Relaxed structures: Fd-3m MgAl2O4(100) on R-3m LiCoO2(10-14)

1 cell of MgAl2O4(100) on 2 of LiCoO2(10-14), with [01-1] along [1-210]; the film is strained by −1.0% and −1.7% in the plane and +1.5% along its normal. The learned potential PET-MAD placed the film on the substrate, for up to three pairs of terminations. DFT then relaxed up to 6 Å on each side of the interface, with the rest of the substrate held and the rest of the film rigid, and the same atoms of each slab alone.

The interface (18 Al, 18 Co, 18 Li, 9 Mg and 72 O atoms), relaxed in r2SCAN+rVV10:
135
Lattice="5.6061 0 0 0 5.641 0 0 0 50.4" pbc="T T F"
Li 0.001 0.209 6.72
Li 2.804 0.209 6.72
O 1.403 1.705 6.721
O 4.207 1.705 6.721
Co 0.001 2.945 6.825
Co 2.804 2.945 6.825
O 1.403 4.269 6.839
O 4.206 4.269 6.839
Li 1.399 1.497 8.728
Li 4.202 1.497 8.728
O 0 3.083 8.651
O 2.803 3.083 8.651
Co 1.402 4.366 8.758
Co 4.205 4.366 8.758
O 0.001 0.011 8.853
O 2.804 0.011 8.853
O 1.401 4.445 10.685
O 4.205 4.445 10.685
Co 0 0.104 10.762
Co 2.803 0.104 10.762
O 1.401 1.405 10.838
O 4.205 1.405 10.838
Li 0 2.925 10.762
Li 2.803 2.925 10.762
O 0 0.197 12.673
O 2.803 0.197 12.673
Co 1.401 1.497 12.75
Co 4.205 1.497 12.75
Li 1.401 4.318 12.75
Li 4.205 4.318 12.75
O 0 2.798 12.827
O 2.803 2.798 12.827
Li 0 0.07 14.738
Li 2.803 0.07 14.738
O 1.401 1.59 14.661
O 4.205 1.59 14.661
Co 0 2.89 14.738
Co 2.803 2.89 14.738
O 1.401 4.191 14.815
O 4.205 4.191 14.815
O 0 2.983 16.649
O 2.803 2.983 16.649
Li 1.401 1.462 16.726
Li 4.205 1.462 16.726
Co 1.401 4.283 16.726
Co 4.205 4.283 16.726
O 0 5.584 16.803
O 2.803 5.584 16.803
O 1.402 4.369 18.634
O 4.205 4.368 18.634
Co 0 0.026 18.714
Co 2.803 0.026 18.714
Li 0.004 2.836 18.709
Li 2.799 2.836 18.709
O 1.402 1.327 18.789
O 4.205 1.328 18.79
O 2.806 0.106 20.621
O 5.604 0.106 20.621
Co 1.402 1.406 20.704
Co 4.205 1.407 20.719
Li 4.205 4.192 20.653
O 2.812 2.713 20.84
O 5.598 2.713 20.84
Li 1.402 4.199 20.765
O 1.402 1.444 22.568
O 4.205 1.432 22.591
Li 0.035 5.527 22.657
Li 2.769 5.527 22.657
Co 0.038 2.706 22.765
Co 2.766 2.706 22.765
O 1.402 4.031 22.802
O 4.205 4.099 23.104
O 2.817 2.482 24.677
O 5.594 2.482 24.677
Al 4.205 3.425 24.752
Mg 1.402 2.558 25.801
O 4.206 4.186 26.524
O 4.206 0.924 26.939
O 1.403 1.008 27.042
O 1.403 4.167 27
Al 2.831 5.437 27.019
Al 5.58 5.437 27.019
Mg 4.206 2.603 27.803
O 0.147 5.357 28.874
O 2.659 5.357 28.874
Al 1.403 1.168 28.965
Al 1.403 3.959 28.956
O 0.125 2.571 29.058
O 2.681 2.572 29.058
Mg 4.206 5.399 30.003
O 1.406 1.302 30.875
O 1.399 3.843 30.874
Al 0.002 2.573 31.001
Al 2.804 2.573 31.001
O 4.21 1.302 31.128
O 4.202 3.843 31.129
Mg 1.402 5.393 32.018
O 2.941 2.57 32.922
O 5.47 2.577 32.922
Al 4.206 1.163 33.047
Al 4.204 3.983 33.047
O 2.94 5.391 33.172
O 5.47 5.397 33.172
Mg 1.401 2.573 34.076
O 4.202 1.023 34.965
O 4.209 4.123 34.967
Al 0.002 5.394 35.093
Al 2.805 5.394 35.092
O 1.399 1.023 35.22
O 1.407 4.123 35.22
Mg 4.205 2.572 36.109
O 0.138 5.39 37.014
O 2.667 5.398 37.013
Al 1.401 1.162 37.139
Al 1.403 3.983 37.138
O 0.137 2.57 37.263
O 2.667 2.576 37.263
Mg 4.202 5.453 38.16
O 1.397 3.848 39.049
O 1.402 1.297 39.069
Al 0.021 2.552 39.181
Al 2.811 2.585 39.174
O 4.279 3.862 39.241
O 4.221 1.336 39.349
Mg 1.255 5.386 40.222
O 2.934 2.697 41.02
Al 4.253 4.058 41.052
O 5.458 2.634 41.31
O 2.885 5.3 41.299
Al 4.112 1.253 41.389
O 5.328 5.48 41.431
Mg 1.614 2.674 42.491
Al 2.44 5.44 43.038
O 3.095 1.36 43.119
O 1.719 4.117 43.689

The strained slab of Fd-3m MgAl2O4(100) alone (18 Al, 9 Mg and 36 O atoms), relaxed in r2SCAN+rVV10:
63
Lattice="5.6061 0 0 0 5.641 0 0 0 33.6" pbc="T T F"
O 2.955 2.861 7.175
O 0.213 4.282 7.744
Al 4.258 3.635 7.795
Mg 1.51 2.755 8.364
O 4.296 0.831 9.435
Al 0.101 5.263 9.475
O 1.473 0.978 9.58
O 4.125 4.028 9.554
O 1.532 4.075 9.848
Al 2.888 5.398 9.824
Mg 4.201 2.385 10.618
O 0.177 5.364 11.522
O 2.689 5.42 11.632
Al 1.385 1.142 11.68
Al 1.416 3.946 11.693
O 0.133 2.531 11.795
O 2.679 2.528 11.816
Mg 4.27 5.35 12.72
O 1.408 1.262 13.608
O 1.401 3.803 13.607
Al 0.003 2.533 13.733
Al 2.806 2.533 13.734
O 4.211 1.262 13.861
O 4.204 3.803 13.861
Mg 1.404 5.353 14.75
O 2.942 2.529 15.655
O 5.471 2.537 15.655
Al 4.207 1.122 15.779
Al 4.206 3.943 15.78
O 2.942 5.35 15.904
O 5.471 5.356 15.904
Mg 1.403 2.532 16.809
O 4.204 0.982 17.698
O 4.211 4.082 17.699
Al 0.003 5.353 17.825
Al 2.806 5.353 17.825
O 1.401 0.982 17.952
O 1.408 4.082 17.952
Mg 4.207 2.532 18.842
O 0.139 5.35 19.746
O 2.668 5.357 19.746
Al 1.403 1.122 19.871
Al 1.404 3.943 19.871
O 0.139 2.53 19.996
O 2.668 2.536 19.996
Mg 4.203 5.413 20.893
O 1.403 1.256 21.802
O 1.398 3.808 21.782
Al 0.022 2.512 21.913
Al 2.812 2.544 21.906
O 4.281 3.821 21.974
O 4.222 1.296 22.082
Mg 1.256 5.346 22.955
O 2.935 2.657 23.752
Al 4.254 4.018 23.784
O 5.46 2.593 24.042
O 2.886 5.259 24.032
Al 4.113 1.212 24.122
O 5.33 5.44 24.163
Mg 1.615 2.634 25.224
Al 2.441 5.4 25.77
O 3.097 1.319 25.851
O 1.72 4.077 26.422
